Relaxed surfaces of Ba2PtIrSi2 (P21)

Miller indices refer to the conventional cell with roughly a = 6.6 Å, b = 6.6 Å, c = 6.6 Å, beta = 90.2°. A slab's termination, or an adsorbate's site, needn't be the most stable one. Unless it was free, the lattice is the bulk crystal's, which may come from another functional.

A (10-1) slab with Ba4 beyond the crystal's formula (Ba12Ir4Pt4Si8), relaxed in r2SCAN:
28
Lattice="6.6612 0 0 0 9.4746 0 0 0 27.4954" pbc="T T F"
Ba 4.212 4.393 8.167
Ba 5.666 8.313 9.076
Ba 2.238 1.082 9.332
Si 5.6 2.093 10.334
Pt 2.805 7.373 10.307
Ba 0.917 4.873 10.363
Ir 3.934 3.568 11.038
Si 4.449 5.873 11.126
Ir 0.643 1.155 11.647
Si 1.016 8.294 11.616
Si 2.302 2.619 12.512
Pt 6.088 6.799 12.612
Ba 4.247 9.355 12.659
Ba 5.765 3.553 13.599
Ba 2.434 5.921 13.896
Ba 0.917 0.12 14.836
Pt 2.757 2.676 14.884
Si 5.632 6.856 14.983
Ir 3.973 8.32 15.848
Si 4.347 1.181 15.879
Si 1.118 3.601 16.369
Ir 0.604 5.906 16.458
Ba 4.247 4.602 17.132
Pt 6.135 2.102 17.188
Si 2.27 7.382 17.162
Ba 5.568 8.393 18.163
Ba 2.335 1.161 18.419
Ba 0.882 5.081 19.328

A (10-1) slab with Ba6 beyond the crystal's formula (Ba22Ir8Pt8Si16), relaxed in r2SCAN:
54
Lattice="9.4746 0 0 0 13.3224 0 0 0 27.4954" pbc="T T F"
Ba 4.452 9.154 8.209
Ba 8.142 1.118 9.04
Ba 8.367 7.566 9.115
Ba 1.314 4.309 9.327
Ba 0.991 11.053 9.3
Ba 4.909 5.58 10.213
Si 2.16 7.689 10.342
Pt 7.311 10.483 10.265
Ba 4.803 12.518 10.285
Si 1.995 1.123 10.411
Pt 7.486 3.913 10.427
Ir 3.592 9.397 11.03
Si 5.829 2.333 11.089
Ir 3.512 2.751 11.076
Si 5.881 8.807 11.132
Si 8.24 12.299 11.531
Ir 1.109 12.66 11.607
Si 8.385 5.681 11.702
Ir 1.23 6.009 11.688
Pt 6.761 0.612 12.492
Si 2.619 11.032 12.486
Si 2.623 4.308 12.593
Pt 6.824 7.22 12.644
Ba 9.318 2.434 12.664
Ba 9.379 9.071 12.674
Ba 3.533 0.942 13.585
Ba 3.581 7.545 13.61
Ba 5.925 10.917 13.842
Ba 5.904 4.233 13.942
Ba 0.119 12.423 14.756
Si 6.827 0.962 14.882
Ba 0.126 5.742 14.888
Pt 2.716 10.593 14.876
Pt 2.644 3.893 14.967
Si 6.88 7.704 15.014
Ir 8.205 2.66 15.838
Ir 8.394 9.345 15.838
Si 1.051 2.349 15.856
Si 1.261 8.973 15.897
Si 3.625 12.281 16.336
Si 3.616 5.518 16.413
Ir 5.938 12.72 16.386
Ir 5.908 6.088 16.494
Pt 1.974 0.528 17.033
Si 7.471 11.108 17.039
Si 7.313 4.353 17.189
Pt 2.167 7.199 17.238
Ba 4.674 9.183 17.18
Ba 4.541 2.22 17.306
Ba 8.166 0.943 18.168
Ba 8.476 7.77 18.176
Ba 1.101 4.281 18.429
Ba 1.342 11.078 18.401
Ba 5.067 5.807 19.338

A (10-1) slab with Ba10Ir2Si4 beyond the crystal's formula (Ba22Ir8Pt6Si16), relaxed in r2SCAN:
52
Lattice="9.4746 0 0 0 13.3224 0 0 0 27.4954" pbc="T T F"
Ba 4.456 9.032 8.159
Ba 8.09 1.077 9.145
Ba 8.438 7.729 9.098
Ba 1.518 4.351 9.217
Ba 1.041 11.1 9.304
Ba 4.759 12.482 10.226
Ba 5.152 5.508 10.314
Si 2.233 7.642 10.319
Pt 7.353 10.551 10.266
Si 1.92 1.142 10.393
Ir 3.622 9.381 11.015
Ir 3.473 2.742 11.076
Si 5.921 8.865 11.122
Si 5.717 2.197 11.169
Ir 1.24 5.972 11.628
Si 8.27 12.308 11.602
Ir 1.125 12.666 11.65
Si 8.402 5.717 11.679
Pt 6.759 0.596 12.548
Si 2.64 11.009 12.469
Si 2.626 4.317 12.597
Pt 6.838 7.237 12.621
Ba 9.409 9.079 12.647
Ba 9.273 2.501 12.661
Ba 3.472 0.899 13.581
Ba 3.586 7.553 13.59
Ba 5.979 10.904 13.831
Ba 5.905 4.213 13.972
Pt 2.725 10.573 14.839
Ba 0.16 12.484 14.788
Si 6.821 0.95 14.913
Ba 0.1 5.758 14.869
Pt 2.622 3.904 14.964
Si 6.863 7.701 14.996
Si 1.24 8.971 15.844
Ir 8.382 9.348 15.803
Si 1.026 2.385 15.859
Ir 8.19 2.626 15.892
Si 3.722 12.166 16.276
Si 3.584 5.563 16.39
Ir 5.964 12.712 16.436
Ir 5.884 6.07 16.459
Si 7.543 11.124 17.055
Ba 4.309 2.148 17.22
Si 7.253 4.325 17.203
Pt 2.136 7.24 17.222
Ba 4.713 9.146 17.211
Ba 8.441 7.798 18.162
Ba 7.96 0.997 18.287
Ba 1.398 11.066 18.291
Ba 1.047 4.422 18.425
Ba 5.046 5.71 19.349

A (10-1) slab with Ba10Si2 beyond the crystal's formula (Ba26Ir8Pt8Si18), relaxed in r2SCAN:
60
Lattice="6.6612 0 0 0 18.9491 0 0 0 32.2492" pbc="T T F"
Ba 1.305 1.603 7.742
Si 2.2 2.513 10.409
Ba 4.226 18.766 10.426
Ba 4.205 9.156 10.555
Ba 5.669 3.586 11.321
Ba 5.684 13.053 11.44
Ba 2.186 5.818 11.594
Ba 2.274 15.317 11.702
Ba 0.873 0.116 12.668
Pt 2.723 2.642 12.705
Si 5.608 6.864 12.702
Ba 0.91 9.629 12.746
Pt 2.801 12.119 12.676
Si 5.547 16.283 12.749
Ir 3.926 8.32 13.403
Ir 3.894 17.784 13.397
Si 4.373 1.146 13.544
Si 4.445 10.626 13.514
Ir 0.633 5.898 14.004
Si 1.011 13.04 13.989
Ir 0.624 15.366 14.02
Si 0.99 3.562 14.057
Si 2.293 7.347 14.862
Si 2.297 16.825 14.873
Pt 6.04 2.065 15
Ba 4.257 4.626 15.016
Pt 6.089 11.545 15.008
Ba 4.225 14.07 15.022
Ba 5.757 8.301 15.969
Ba 5.718 17.75 15.98
Ba 2.387 1.2 16.269
Ba 2.426 10.648 16.28
Ba 0.895 4.88 17.227
Pt 2.758 7.405 17.242
Ba 0.926 14.324 17.233
Pt 2.709 16.884 17.249
Si 5.628 2.124 17.376
Si 5.624 11.602 17.387
Ir 3.955 3.583 18.23
Ir 3.964 13.052 18.245
Si 4.321 15.387 18.193
Si 4.342 5.909 18.26
Si 1.114 8.323 18.735
Si 1.043 17.803 18.705
Ir 0.596 10.63 18.847
Ir 0.563 1.165 18.853
Si 2.216 2.666 19.501
Ba 4.24 9.32 19.503
Si 2.278 12.085 19.548
Pt 6.053 16.307 19.544
Pt 6.132 6.83 19.573
Ba 4.204 18.833 19.581
Ba 5.605 3.632 20.547
Ba 5.516 13.131 20.655
Ba 2.353 5.896 20.809
Ba 2.339 15.363 20.928
Ba 0.874 9.793 21.695
Ba 0.895 0.183 21.823
Si 5.531 16.436 21.841
Ba 4.636 17.346 24.507

A (10-1) slab with Ba2 beyond the crystal's formula (Ba10Ir4Pt4Si8), relaxed in r2SCAN:
26
Lattice="6.6612 0 0 0 9.4746 0 0 0 25.5097" pbc="T T F"
Ba 5.619 3.451 8.09
Ba 2.381 5.972 8.337
Ba 1 0.132 9.21
Pt 2.783 2.706 9.407
Si 5.582 6.805 9.434
Si 4.379 1.081 10.075
Ir 3.9 8.258 10.069
Si 0.98 3.608 10.633
Ir 0.678 5.934 10.672
Pt 6.053 2.04 11.516
Si 2.351 7.372 11.599
Ba 4.233 4.606 11.685
Ba 5.726 8.289 12.609
Ba 2.395 1.186 12.901
Ba 0.903 4.869 13.825
Si 5.681 2.103 13.911
Pt 2.723 7.434 13.993
Ir 4.008 3.541 14.838
Si 4.311 5.867 14.877
Ir 0.57 1.216 15.441
Si 1.048 8.394 15.435
Si 2.251 2.669 16.076
Pt 6.113 6.768 16.102
Ba 4.33 9.343 16.3
Ba 5.712 3.503 17.173
Ba 2.288 6.023 17.419
